Relaxed crystal structures

Li2AlB2 (P-6m2), relaxed in PBE:
{"group": "P-6m2", "cell": {"a": 2.959, "c": 8.187}, "sites": [["Li", "2g", 0, 0, 0.1851], ["Al", "1d", "1/3", "2/3", 0.5], ["B", "1c", "1/3", "2/3", 0], ["B", "1e", "2/3", "1/3", 0]]}

Li2AgB2 (P-6m2), relaxed in r2SCAN:
{"group": "P-6m2", "cell": {"a": 2.98, "c": 7.635}, "sites": [["Li", "2g", 0, 0, 0.1928], ["Ag", "1d", "1/3", "2/3", 0.5], ["B", "1c", "1/3", "2/3", 0], ["B", "1e", "2/3", "1/3", 0]]}

Li2HgB2 (P-6m2), relaxed in PBE:
{"group": "P-6m2", "cell": {"a": 3.051, "c": 8.114}, "sites": [["Li", "2g", 0, 0, 0.1804], ["Hg", "1d", "1/3", "2/3", 0.5], ["B", "1c", "1/3", "2/3", 0], ["B", "1e", "2/3", "1/3", 0]]}

Li2AgB2 (P-6m2), relaxed in r2SCAN:
{"group": "P-6m2", "cell": {"a": 2.963, "c": 15.572}, "sites": [["Li", "1a", 0, 0, 0], ["Li", "2g", 0, 0, 0.2098], ["Li", "1b", 0, 0, 0.5], ["Ag", "2h", "1/3", "2/3", 0.3618], ["B", "2h", "1/3", "2/3", 0.1131], ["B", "2i", "2/3", "1/3", 0.113]]}

Li2ZnB2 (P-6m2), relaxed in PBE:
{"group": "P-6m2", "cell": {"a": 2.965, "c": 7.902}, "sites": [["Li", "2g", 0, 0, 0.1897], ["Zn", "1d", "1/3", "2/3", 0.5], ["B", "1c", "1/3", "2/3", 0], ["B", "1e", "2/3", "1/3", 0]]}

LiAl2B2 (P3m1), relaxed in PBE:
{"group": "P3m1", "cell": {"a": 2.969, "c": 23.799}, "sites": [["Li", "1a", 0, 0, 0], ["B", "1b", "1/3", "2/3", 0.0669], ["B", "1c", "2/3", "1/3", 0.0666], ["Al", "1a", 0, 0, 0.1336], ["B", "1b", "1/3", "2/3", 0.1995], ["B", "1c", "2/3", "1/3", 0.1996], ["Li", "1a", 0, 0, 0.2763], ["B", "1b", "1/3", "2/3", 0.3482], ["B", "1c", "2/3", "1/3", 0.348], ["Li", "1a", 0, 0, 0.412], ["Al", "1b", "1/3", "2/3", 0.5152], ["Al", "1c", "2/3", "1/3", 0.6108], ["Al", "1a", 0, 0, 0.706], ["Al", "1b", "1/3", "2/3", 0.8012], ["Al", "1c", "2/3", "1/3", 0.8966]]}

LiAl2B2 (R-3m), relaxed in r2SCAN:
{"group": "R-3m", "cell": {"a": 2.974, "c": 93.277}, "sites": [["Li", "3a", 0, 0, 0], ["Li", "3b", 0, 0, 0.5], ["Li", "6c", 0, 0, 0.0697], ["Al", "6c", 0, 0, 0.0358], ["Al", "6c", 0, 0, 0.4289], ["Al", "6c", 0, 0, 0.2142], ["Al", "6c", 0, 0, 0.1426], ["B", "6c", 0, 0, 0.3525], ["B", "6c", 0, 0, 0.3142], ["B", "6c", 0, 0, 0.3861], ["B", "6c", 0, 0, 0.2807]]}

LiAl2B2 (R-3m), relaxed in PBE:
{"group": "R-3m", "cell": {"a": 2.986, "c": 94.785}, "sites": [["Al", "3a", 0, 0, 0], ["Al", "3b", 0, 0, 0.5], ["Li", "6c", 0, 0, 0.0352], ["Al", "6c", 0, 0, 0.0703], ["Li", "6c", 0, 0, 0.4281], ["Al", "6c", 0, 0, 0.2141], ["Al", "6c", 0, 0, 0.143], ["B", "6c", 0, 0, 0.3501], ["B", "6c", 0, 0, 0.3166], ["B", "6c", 0, 0, 0.3879], ["B", "6c", 0, 0, 0.2788]]}
